Relaxed surfaces of Se3Bi2 (Cmcm)

Miller indices refer to the conventional cell with roughly a = 4.2 Å, b = 23.4 Å, c = 24.1 Å. A slab's termination, or an adsorbate's site, needn't be the most stable one. Unless it was free, the lattice is the bulk crystal's, which may come from another functional.

A (010) slab (16 Bi and 24 Se atoms), relaxed in r2SCAN+rVV10 with the first 24 atoms held:
40
Lattice="4.1168 0 0 0 24.3359 0 0 0 31.048" pbc="T T F"
Se 2.058 6.084 11.609
Bi 0 0.052 13.203
Bi 0 12.116 13.203
Se 0 14.909 13.154
Se 0 21.595 13.154
Se 0 3.14 13.705
Bi 0 6.084 13.733
Se 0 9.028 13.705
Bi 2.058 15.211 15.122
Bi 2.058 21.293 15.122
Se 2.058 18.252 15.212
Se 2.058 0 15.524
Se 2.058 12.168 15.524
Se 2.058 6.084 15.836
Bi 2.058 3.043 15.926
Bi 2.058 9.125 15.926
Se 0 15.308 17.343
Bi 0 18.252 17.315
Se 0 21.196 17.343
Bi 0 12.22 17.845
Bi 0 24.284 17.845
Se 0 2.741 17.894
Se 0 9.427 17.894
Se 2.058 18.252 19.439
Se 2.058 6.084 7.188
Bi 0 6.084 8.942
Se 0 3.086 9.325
Se 0 9.082 9.325
Bi 2.058 3.063 11.179
Bi 2.058 9.105 11.179
Se 2.058 0.188 11.282
Se 2.058 11.98 11.282
Se 2.058 12.356 19.766
Se 2.058 24.148 19.766
Bi 2.058 15.231 19.869
Bi 2.058 21.273 19.869
Se 0 15.254 21.723
Se 0 21.25 21.723
Bi 0 18.252 22.106
Se 2.058 18.252 23.86

A (001) slab (16 Bi and 24 Se atoms), relaxed in r2SCAN+rVV10 with the first 20 atoms held:
40
Lattice="4.1168 0 0 2.0584 11.6081 0 0 0 35.8523" pbc="T T F"
Se 4.117 4.248 13.092
Se 0 0 13.314
Bi 2.058 2.321 13.262
Bi 4.117 9.288 13.366
Se 2.058 7.36 13.536
Se 2.058 2.37 16.055
Bi 4.117 0.402 16.357
Se 4.117 5.438 16.438
Bi 2.058 7.311 16.39
Se 4.117 9.789 16.454
Se 4.117 0.312 19.398
Se 2.058 3.314 19.398
Bi 4.117 5.108 19.398
Se 2.058 7.693 19.398
Bi 4.117 9.817 19.398
Se 4.117 9.789 22.342
Bi 4.117 0.402 22.439
Se 4.117 5.438 22.358
Bi 2.058 7.311 22.406
Se 2.058 2.37 22.741
Se 4.115 8.096 7.053
Se 4.116 3.724 7.224
Bi 2.057 6.322 7.192
Bi 2.058 1.625 7.391
Se 2.059 11.144 7.493
Se 2.058 6.129 9.97
Se 2.058 1.813 10.121
Bi 4.116 4.179 10.104
Bi 2.059 11.047 10.221
Se 4.117 9.122 10.535
Se 2.058 7.279 25.278
Bi 4.117 9.178 25.467
Se 2.058 11.602 25.499
Bi 2.058 2.344 25.656
Se 4.117 4.294 25.862
Se 4.117 9.28 28.187
Bi 2.058 11.356 28.27
Se 2.057 1.807 28.527
Bi 4.115 4.423 28.641
Se 2.056 6.189 28.814

A (131) slab (48 Bi and 72 Se atoms), relaxed in r2SCAN+rVV10 with the first 44 atoms held:
120
Lattice="13.1484 0 0 1.9335 24.6058 0 0 0 25.0354" pbc="T T F"
Se 12.341 13.775 10.533
Se 2.547 1.857 10.557
Se 5.531 23.071 10.616
Se 9.281 10.961 10.825
Se 14.965 23.457 11.033
Bi 2.838 4.761 11.148
Se 6.222 8.146 11.116
Se 2.867 20.065 11.092
Se 2.547 7.711 11.432
Bi 13.075 1.67 11.478
Bi 9.636 13.943 11.461
Se 13.174 17.017 11.465
Se 12.341 20.389 11.521
Bi 6.266 10.904 11.552
Se 12.738 4.672 11.745
Se 9.557 16.956 11.868
Bi 12.297 23.154 11.91
Se 9.921 1.638 12.134
Se 6.709 13.924 12.241
Bi 13.075 7.621 12.366
Bi 9.636 19.957 12.359
Se 3.598 10.938 12.479
Bi 9.896 4.551 12.555
Se 9.281 22.995 12.622
Bi 6.733 16.834 12.689
Se 13.032 10.447 12.765
Bi 6.993 1.427 12.885
Bi 3.555 13.764 12.878
Se 9.921 7.46 13.003
Se 6.709 19.747 13.11
Bi 6.266 22.837 13.334
Se 7.073 4.428 13.376
Se 3.891 16.713 13.499
Se 4.289 0.996 13.723
Bi 10.363 10.48 13.692
Se 3.455 4.368 13.779
Bi 6.993 7.442 13.783
Se 14.082 13.673 13.812
Bi 3.555 19.715 13.766
Se 10.407 13.238 14.128
Bi 13.791 16.624 14.096
Se 0.614 1.32 14.152
Se 3.598 22.534 14.211
Se 7.348 10.424 14.419
Se 11.315 11.646 7.235
Se 8.356 8.683 7.459
Se 3.712 23.828 7.493
Se 4.28 19.563 7.555
Bi 4.465 5.647 7.782
Se 3.047 17.585 7.843
Bi 1.682 1.897 7.974
Se 4.483 8.289 7.958
Bi 11.533 14.208 7.955
Se 14.231 20.751 7.969
Se 1.817 5.159 8.092
Bi 8.59 11.302 8.095
Se 11.572 17.753 8.325
Bi 14.336 23.422 8.318
Se 12.17 2.179 8.476
Se 8.905 14.577 8.471
Bi 1.92 8.358 8.821
Bi 11.706 20.421 8.792
Se 5.68 11.608 8.935
Se 11.21 23.632 9.039
Bi 12.045 5.191 9.142
Se 1.887 11.031 9.197
Bi 9 17.466 9.188
Bi 9.067 1.678 9.48
Se 11.916 7.983 9.459
Bi 5.592 14.297 9.486
Se 8.546 20.266 9.612
Se 9.23 5.053 9.686
Bi 8.977 7.967 9.949
Se 6.358 1.47 9.997
Bi 12.465 10.972 9.99
Bi 5.439 20.103 9.999
Bi 8.304 23.235 10.027
Se 2.974 14.297 10.124
Se 5.894 17.271 10.134
Se 5.358 4.891 10.203
Bi 2.65 17.244 10.579
Se 14.099 19.558 14.642
Se 13.059 22.939 14.608
Se 4.199 7.484 14.662
Bi 1.034 4.394 14.927
Se 13.587 7.19 15.025
Bi 11.175 1.156 15.079
Se 11.28 16.516 15.077
Se 10.235 20.139 15.121
Se 10.862 4.133 15.221
Bi 4.125 10.331 15.154
Bi 7.622 13.462 15.231
Se 7.967 0.969 15.493
Bi 10.779 7.024 15.645
Se 4.686 13.375 15.663
Se 7.38 16.338 15.716
Bi 7.674 19.841 15.727
Bi 7.934 4.082 16.026
Se 1.651 10.327 16.138
Bi 4.628 16.214 16.12
Se 7.391 22.544 16.223
Bi 4.748 0.835 16.416
Se 10.852 9.836 16.397
Bi 1.562 13.049 16.428
Bi 11.075 23.275 16.442
Se 7.902 6.751 16.597
Se 4.444 19.163 16.751
Bi 4.208 22.453 16.915
Se 5.33 3.699 16.972
Bi 4.242 6.171 17.114
Bi 8.264 10.138 17.173
Se 1.647 16.13 17.205
Bi 1.78 19.36 17.247
Se 2.254 0.552 17.282
Se 12.153 13.061 17.281
Se 1.912 4.97 17.449
Bi 12.141 15.717 17.486
Se 10.861 0.39 17.663
Se 8.331 12.707 17.745
Se 14.856 21.995 17.809

A (131) slab (48 Bi and 72 Se atoms), relaxed in r2SCAN+rVV10 with the first 47 atoms held:
120
Lattice="13.1484 0 0 1.9335 24.6058 0 0 0 25.7784" pbc="T T F"
Se 4.48 2.393 10.825
Se 1.126 14.312 10.8
Se 7.465 23.607 10.883
Se 11.215 11.498 11.092
Se 3.75 23.994 11.3
Bi 4.771 5.298 11.415
Se 8.156 8.683 11.383
Se 4.801 20.602 11.359
Bi 1.86 2.207 11.745
Se 4.48 8.248 11.699
Bi 11.57 14.48 11.728
Se 1.959 17.553 11.733
Bi 8.199 11.441 11.819
Se 14.274 20.926 11.788
Se 1.523 5.209 12.012
Se 11.49 17.493 12.135
Bi 14.23 23.691 12.177
Se 11.854 2.174 12.401
Se 8.642 14.461 12.508
Bi 1.86 8.158 12.633
Bi 11.57 20.494 12.626
Se 5.531 11.475 12.746
Bi 11.83 5.088 12.823
Se 11.215 23.532 12.889
Se 1.817 10.984 13.032
Bi 8.667 17.371 12.956
Bi 5.488 14.301 13.145
Bi 8.927 1.964 13.152
Se 11.854 7.997 13.27
Se 8.642 20.284 13.378
Se 9.006 4.965 13.643
Bi 8.199 23.373 13.601
Se 5.825 17.25 13.767
Se 6.222 1.533 13.99
Se 5.389 4.905 14.046
Bi 12.297 11.017 13.959
Bi 5.488 20.251 14.034
Bi 8.927 7.979 14.05
Se 2.867 14.21 14.079
Se 2.547 1.857 14.419
Se 12.341 13.775 14.395
Bi 2.576 17.16 14.363
Se 5.531 23.071 14.478
Se 9.281 10.961 14.687
Se 14.965 23.457 14.895
Se 6.222 8.146 14.978
Se 2.867 20.065 14.954
Se 6.532 2.792 7.402
Se 10.412 9.291 7.766
Se 5.836 24.26 7.798
Bi 6.475 5.7 8.015
Se 3.452 16.819 8.041
Bi 4.055 2.454 8.09
Se 6.5 8.636 8.205
Se 3.09 21.366 8.219
Se 3.775 5.645 8.325
Bi 14.231 15.731 8.417
Bi 10.308 11.872 8.518
Se 13.225 18.265 8.549
Bi 3.322 24.064 8.555
Se 0.677 2.716 8.895
Bi 4.026 8.729 8.99
Se 10.61 15.082 8.96
Bi 13.739 21.08 9.102
Se 7.657 12.043 9.158
Se 3.793 11.505 9.347
Bi 0.822 5.501 9.365
Se 13.123 24.135 9.353
Bi 10.618 17.956 9.534
Bi 11.116 2.3 9.657
Se 11.161 5.568 9.795
Se 0.727 8.492 9.889
Bi 7.795 14.923 9.869
Se 10.505 20.83 9.918
Bi 10.232 23.929 10.096
Bi 11.015 8.404 10.217
Bi 1.352 11.431 10.305
Se 7.709 17.779 10.341
Se 8.223 2.03 10.443
Se 4.939 14.726 10.518
Bi 4.342 17.503 10.542
Bi 7.399 20.889 10.53
Se 7.315 5.392 10.554
Bi 2.859 4.62 14.977
Se 13.178 17.044 15.202
Bi 13.003 1.611 15.309
Se 12.702 4.634 15.39
Se 2.389 7.619 15.427
Se 12.269 20.392 15.375
Bi 6.026 10.954 15.533
Bi 9.579 14.014 15.554
Bi 12.219 23.085 15.696
Se 10.017 1.607 15.911
Bi 12.914 7.643 15.91
Se 9.351 16.853 15.861
Se 6.657 13.991 16.125
Bi 9.405 20.227 16.14
Bi 9.72 4.405 16.286
Se 3.512 10.889 16.346
Bi 6.521 16.688 16.357
Se 9.345 22.9 16.396
Se 12.915 10.382 16.514
Bi 6.766 1.646 16.732
Bi 3.337 13.615 16.752
Se 9.681 7.372 16.986
Se 6.608 20.062 16.977
Se 7.12 4.23 17.157
Bi 5.966 22.756 17.182
Bi 9.961 10.621 17.37
Se 3.592 16.759 17.394
Bi 7.053 7.707 17.541
Se 13.989 13.738 17.533
Se 4.147 1.764 17.568
Se 3.507 4.005 17.59
Bi 14.025 16.607 17.725
Bi 3.251 19.849 17.694
Se 10.152 13.228 18.031
Se 3.505 22.631 18.011
Se 7.274 10.279 18.26
Se 13.933 19.546 18.395

A (011) slab (32 Bi and 48 Se atoms), relaxed in r2SCAN+rVV10 with the first 64 atoms held:
80
Lattice="4.1168 0 0 0 33.6337 0 0 0 36.1009" pbc="T T F"
Se 2.058 18.31 11.543
Bi 0 26.754 11.459
Bi 2.058 10.492 12.041
Se 0 14.702 12.049
Bi 0 6.448 12.136
Bi 2.058 23.19 12.208
Se 0 31.934 12.484
Bi 0 19.638 12.865
Se 2.058 28.358 13
Bi 2.058 15.941 13.348
Se 0 11.632 13.674
Se 2.058 8.013 13.851
Se 0 24.83 13.851
Se 0 4.394 14.028
Bi 2.058 0.084 14.354
Se 2.058 21.301 14.702
Bi 0 30.021 14.837
Se 0 17.725 15.218
Bi 2.058 26.469 15.494
Bi 0 9.577 15.566
Se 2.058 14.027 15.629
Se 0 1.323 15.653
Bi 2.058 5.533 15.661
Bi 0 22.905 16.242
Se 2.058 31.349 16.159
Bi 2.058 19.191 16.754
Se 0 27.922 16.771
Bi 0 15.285 17.018
Se 2.058 10.784 17.078
Se 0 6.996 17.335
Se 2.058 24.483 17.458
Se 2.058 3.396 17.825
Se 0 20.642 18.276
Se 0 33.189 18.643
Se 2.058 17.042 18.766
Se 0 13.254 19.023
Bi 2.058 8.753 19.083
Bi 0 4.847 19.347
Se 2.058 29.75 19.329
Bi 2.058 1.133 19.859
Se 0 26.323 19.942
Bi 0 18.505 20.44
Se 2.058 22.715 20.448
Se 0 10.011 20.472
Bi 2.058 14.461 20.535
Bi 0 31.203 20.607
Se 2.058 6.313 20.883
Bi 2.058 27.651 21.264
Se 0 2.737 21.399
Bi 0 23.954 21.747
Se 2.058 19.644 22.073
Se 0 16.025 22.25
Se 2.058 32.842 22.25
Se 2.058 12.406 22.427
Bi 0 8.097 22.753
Se 0 29.314 23.101
Bi 2.058 4.4 23.236
Se 2.058 25.738 23.617
Bi 0 0.848 23.893
Bi 2.058 17.59 23.965
Se 2.058 9.336 24.052
Bi 0 13.546 24.06
Se 0 5.728 24.558
Bi 2.058 30.918 24.641
Se 0 6.083 7.275
Bi 2.058 7.204 8.631
Se 0 28.826 9.643
Se 2.058 25.209 10.228
Se 2.058 5.239 10.605
Se 0 9.011 10.58
Se 0 21.768 10.916
Bi 2.058 30.332 11.08
Bi 0 27.34 25.021
Se 2.058 2.27 25.185
Se 2.058 15.027 25.521
Se 0 18.799 25.496
Se 0 32.463 25.873
Se 2.058 28.846 26.458
Bi 0 16.834 27.47
Se 2.058 17.955 28.826

A (110) slab (48 Bi and 72 Se atoms), relaxed in r2SCAN+rVV10:
120
Lattice="11.7892 0 0 0 24.3359 0 0 0 25.9952" pbc="T T F"
Se 1.454 3.144 7.172
Se 1.454 9.024 7.172
Bi 1.451 6.084 7.379
Bi 1.92 12.313 7.472
Se 2.191 15.025 7.463
Se 2.191 21.479 7.463
Bi 1.92 24.191 7.472
Se 3.161 18.252 7.565
Se 5.588 3.716 7.782
Se 5.588 8.452 7.782
Bi 6.862 6.084 8.105
Se 7.206 18.252 8.2
Se 6.928 12.376 8.276
Se 6.928 24.128 8.276
Bi 6.878 15.114 8.44
Bi 6.878 21.39 8.44
Se 10.838 6.084 8.599
Se 11.246 12.173 8.64
Se 11.246 24.331 8.64
Bi 11.046 2.904 8.72
Bi 11.046 9.264 8.72
Se 11.418 18.252 8.796
Bi 0.08 15.498 8.999
Bi 0.08 21.006 8.999
Bi 3.558 3.205 9.481
Bi 3.558 8.963 9.481
Se 3.431 0.285 9.684
Se 2.932 6.084 9.654
Se 3.431 11.883 9.684
Bi 4.455 18.252 9.751
Se 4.732 15.258 10.112
Se 4.732 21.246 10.112
Bi 8.883 18.252 10.275
Se 8.806 15.274 10.393
Se 8.806 21.23 10.393
Bi 8.35 12.175 10.534
Bi 8.35 24.329 10.534
Se 8.354 2.77 10.598
Se 7.546 6.084 10.642
Se 8.354 9.398 10.598
Se 0.574 3.123 11.113
Se 0.574 9.045 11.113
Bi 1.114 0.019 11.326
Bi 1.114 12.149 11.326
Bi 0.45 6.084 11.391
Se 1.344 14.969 11.404
Se 1.344 21.535 11.404
Se 2.271 18.252 11.59
Se 4.921 3.133 11.966
Se 4.921 9.035 11.966
Bi 5.269 6.084 12.146
Se 6.231 12.377 12.357
Bi 6.191 15.247 12.401
Se 6.666 18.252 12.429
Bi 6.191 21.257 12.401
Se 6.231 24.127 12.357
Bi 9.81 3.078 12.825
Bi 9.81 9.09 12.825
Se 10.352 0 12.998
Se 9.955 6.084 13.035
Se 10.352 12.168 12.998
Se 10.748 18.252 12.961
Bi 10.893 15.246 13.17
Bi 10.893 21.258 13.17
Se 2.683 0.209 13.638
Bi 2.723 3.079 13.594
Se 2.248 6.084 13.566
Bi 2.723 9.089 13.594
Se 2.683 11.959 13.638
Bi 3.645 18.252 13.849
Se 3.993 15.301 14.029
Se 3.993 21.203 14.029
Se 6.643 6.084 14.405
Se 7.57 2.801 14.592
Se 7.57 9.367 14.592
Bi 8.464 18.252 14.604
Bi 7.8 12.187 14.669
Bi 7.8 24.317 14.669
Se 8.34 15.291 14.882
Se 8.34 21.212 14.882
Se 0.56 14.938 15.397
Se 1.368 18.252 15.353
Se 0.56 21.566 15.397
Bi 0.564 0.007 15.461
Bi 0.564 12.161 15.461
Se 0.108 3.106 15.602
Se 0.108 9.062 15.602
Bi 0.031 6.084 15.721
Se 4.182 3.09 15.883
Se 4.182 9.078 15.883
Bi 4.459 6.084 16.244
Se 5.483 12.453 16.311
Se 5.982 18.252 16.341
Se 5.483 24.051 16.311
Bi 5.356 15.373 16.514
Bi 5.356 21.131 16.514
Bi 8.833 3.33 16.996
Bi 8.833 8.838 16.996
Se 9.286 6.084 17.199
Bi 9.657 15.072 17.276
Bi 9.657 21.432 17.276
Se 9.458 0.005 17.355
Se 9.458 12.163 17.355
Se 9.865 18.252 17.397
Bi 2.036 2.946 17.556
Bi 2.036 9.222 17.556
Se 1.986 0.208 17.719
Se 1.986 11.96 17.719
Se 1.708 6.084 17.795
Bi 2.052 18.252 17.89
Se 3.326 15.884 18.213
Se 3.326 20.62 18.213
Se 5.753 6.084 18.43
Bi 6.994 0.145 18.524
Se 6.723 2.857 18.532
Se 6.723 9.311 18.532
Bi 6.994 12.023 18.524
Bi 7.463 18.252 18.616
Se 7.46 15.312 18.823
Se 7.46 21.192 18.823

A (153) slab (64 Bi and 96 Se atoms), relaxed in r2SCAN+rVV10 with the first 61 atoms held:
160
Lattice="15.5137 0 0 -7.3202 26.0314 0 0 0 26.0124" pbc="T T F"
Se 3.251 0.921 10.892
Bi 9.751 0.753 11.107
Se 12.778 0.867 11.08
Se 6.912 0.386 11.219
Bi 0.484 0.77 11.153
Se 0.233 16.99 11.189
Bi -2.706 16.938 11.325
Bi 6.554 16.954 11.285
Se 3.178 10.168 11.392
Se 9.853 16.892 11.448
Se 3.845 16.829 11.612
Bi 0.371 10.234 11.697
Se -2.731 10.282 11.716
Bi 9.681 10.33 11.735
Se 6.206 3.734 11.821
Se 0.198 3.672 11.985
Se 6.873 10.396 12.04
Bi 3.498 3.61 12.148
Bi 12.757 3.626 12.107
Se 9.818 3.574 12.243
Se 3.139 20.177 12.213
Bi 0.301 19.811 12.325
Bi 9.567 19.794 12.279
Se -2.727 19.697 12.353
Se 6.8 19.643 12.54
Se 0.408 12.833 12.719
Se 3.251 6.455 12.994
Bi -2.431 13.032 13.046
Bi 6.836 13.076 13.023
Se 5.91 23.051 12.99
Se 10.056 13.099 13.143
Bi -3.102 22.702 13.138
Se 12.778 6.371 13.17
Se 0 22.751 13.156
Bi 3.102 22.799 13.174
Bi 0.484 6.395 13.289
Bi 9.751 6.438 13.266
Se 4.069 13.015 13.318
Se -5.91 22.45 13.322
Se 6.912 6.638 13.593
Se -6.8 25.859 13.772
Bi -0.301 25.69 13.987
Bi 5.946 25.708 14.033
Se 2.727 25.805 13.959
Se -2.498 15.896 14.069
Se -3.139 25.324 14.099
Bi 10.077 15.845 14.205
Bi 3.822 15.86 14.164
Se 0.447 9.074 14.272
Se 7.122 15.798 14.327
Se 1.114 15.736 14.491
Bi -2.36 9.14 14.577
Bi 6.949 9.236 14.615
Se 10.051 9.188 14.596
Se 3.475 2.641 14.7
Se 12.981 2.578 14.864
Se 4.142 9.302 14.92
Bi 0.767 2.517 15.027
Bi 10.026 2.532 14.987
Se 7.087 2.48 15.123
Se 0.408 19.084 15.093
Se -4.105 25.233 7.236
Se 0.769 15.347 7.446
Se 3.097 8.652 7.492
Se -0.383 24.278 7.537
Se 5.463 25.077 7.457
Bi -6.704 25.152 7.512
Se 9.598 15.072 7.624
Bi 2.315 24.752 7.579
Bi 5.797 8.665 7.76
Bi -0.182 8.826 7.852
Se 12.592 8.869 7.872
Bi 3.363 15.589 8.009
Se 0.055 1.799 8.134
Se 6.121 1.812 8.116
Bi 3.507 1.742 8.273
Se 9.599 1.368 8.371
Bi 12.58 1.51 8.376
Se 2.995 18.309 8.352
Se 5.98 11.2 8.546
Se -2.851 17.92 8.624
Bi 0.13 18.004 8.619
Se 0.08 11.384 8.73
Bi 9.381 17.549 8.652
Se 6.656 17.704 8.719
Bi 3.284 11.252 8.876
Se 9.035 4.492 9.131
Se 2.95 4.734 9.066
Bi 6.442 4.366 9.175
Bi -2.968 11.408 9.19
Se 9.707 11.374 9.154
Se 5.91 21.222 9.282
Bi 0.302 4.48 9.351
Se 12.576 4.708 9.506
Se 0.043 20.737 9.581
Bi 3.258 20.853 9.554
Bi -3.05 20.557 9.657
Se 9.649 20.586 9.74
Bi 9.552 14.055 10.092
Bi -0.482 23.788 10.134
Se 8.697 24.149 10.052
Se 0.039 7.464 10.165
Se 5.973 7.474 10.163
Se 3.189 13.926 10.166
Bi 0.353 14.119 10.179
Se -2.65 14.187 10.21
Bi 5.872 23.772 10.164
Se 2.725 23.931 10.173
Bi 12.402 7.317 10.419
Bi 3.261 7.397 10.362
Se 6.812 14.112 10.404
Se -3.208 23.45 10.478
Se 9.628 7.732 10.613
Bi 6.835 18.934 15.304
Se 10.062 18.545 15.382
Bi -2.386 18.702 15.352
Se 4.078 18.615 15.476
Se -2.411 11.738 15.564
Se 3.064 22.055 15.729
Se 0.539 5.399 15.779
Bi 0.202 21.739 15.773
Se 10.09 5.299 15.887
Bi 10.119 11.859 15.986
Se 7.241 12.02 15.954
Bi 3.905 11.857 16.068
Se 1.231 12.079 16.101
Se -2.715 21.345 16.089
Bi -6.025 21.856 16.054
Bi 13.205 5.466 16.242
Bi 6.83 5.624 16.2
Se 6.833 21.472 16.245
Se 4.178 5.644 16.606
Se 5.893 24.952 16.601
Bi 3.098 25.024 16.723
Bi -3.308 24.62 16.807
Bi 7.088 14.804 16.871
Se 10.217 14.822 16.889
Se -6.009 24.392 16.919
Se 0 24.791 16.878
Se 13.191 8.119 17.087
Bi 1.026 15.133 17.11
Bi 10.161 8.185 17.257
Se 4.288 14.89 17.3
Se 7.317 8.028 17.399
Se -1.73 15.29 17.39
Bi 4.009 8.195 17.464
Bi 6.893 1.316 17.614
Se 0.623 1.85 17.583
Bi 13.408 1.929 17.622
Se 10.184 1.536 17.683
Se 4.177 1.05 17.784
Se 1.378 8.384 17.751
Bi 10.004 17.381 17.832
Se -2.165 17.528 17.878
Bi 4.016 17.549 17.962
Se 7.334 17.413 18.088
Se 1.403 17.584 18.275
Se 10.251 10.6 18.381
Bi 1.853 10.906 18.452
Se 13.198 4.464 18.67
